Relaxed crystal structures

WB3 (R-3m), relaxed in r2SCAN:
{"group": "R-3m", "cell": {"a": 5.197, "c": 9.378}, "sites": [["W", "6c", 0, 0, 0.166], ["B", "18f", 0.3351, 0, 0]]}

WB3 (R-3m), relaxed in PBEsol:
{"group": "R-3m", "cell": {"a": 5.195, "c": 9.312}, "sites": [["W", "6c", 0, 0, 0.1661], ["B", "18f", 0.3351, 0, 0]]}

WB3 (P-3m1), relaxed in r2SCAN:
{"group": "P-3m1", "cell": {"a": 2.941, "c": 9.329}, "sites": [["W", "2d", "1/3", "2/3", 0.2064], ["B", "2d", "1/3", "2/3", 0.9664], ["B", "2d", "1/3", "2/3", 0.4456], ["B", "2d", "1/3", "2/3", 0.6305]]}

WB3 (P63/mmc), relaxed in r2SCAN:
{"group": "P6_3/mmc", "cell": {"a": 5.181, "c": 6.299}, "sites": [["W", "2b", 0, 0, 0.25], ["W", "2c", "1/3", "2/3", 0.25], ["B", "12i", 0.3347, 0, 0]]}

WPt3 (C2/m), relaxed in r2SCAN:
{"group": "C2/m", "cell": {"a": 4.826, "b": 8.323, "c": 18.26, "beta": 95.39}, "sites": [["W", "4i", 0.1933, 0, 0.0637], ["W", "4i", 0.5584, 0, 0.1866], ["W", "4i", 0.9415, 0, 0.3141], ["Pt", "4i", 0.3089, 0, 0.435], ["Pt", "8j", 0.1896, 0.3371, 0.0622], ["Pt", "8j", 0.5614, 0.3376, 0.1873], ["Pt", "8j", 0.946, 0.3349, 0.3099], ["Pt", "8j", 0.3189, 0.3367, 0.4355]]}

Pt (Fm-3m), no spin, relaxed in r2SCAN:
{"group": "Fm-3m", "cell": {"a": 3.94}, "sites": [["Pt", "4a", 0, 0, 0]]}

WB3 (P63/mmc), relaxed in r2SCAN:
{"group": "P6_3/mmc", "cell": {"a": 5.188, "c": 12.564}, "sites": [["W", "2b", 0, 0, 0.25], ["W", "2c", "1/3", "2/3", 0.25], ["W", "4f", "1/3", "2/3", 0.0003], ["B", "24l", 0.3331, 0.0013, 0.1249]]}

WB3 (P-6m2), relaxed in r2SCAN:
{"group": "P-6m2", "cell": {"a": 2.929, "c": 4.701}, "sites": [["W", "1a", 0, 0, 0], ["B", "1b", 0, 0, 0.5], ["B", "2h", "1/3", "2/3", 0.3265]]}
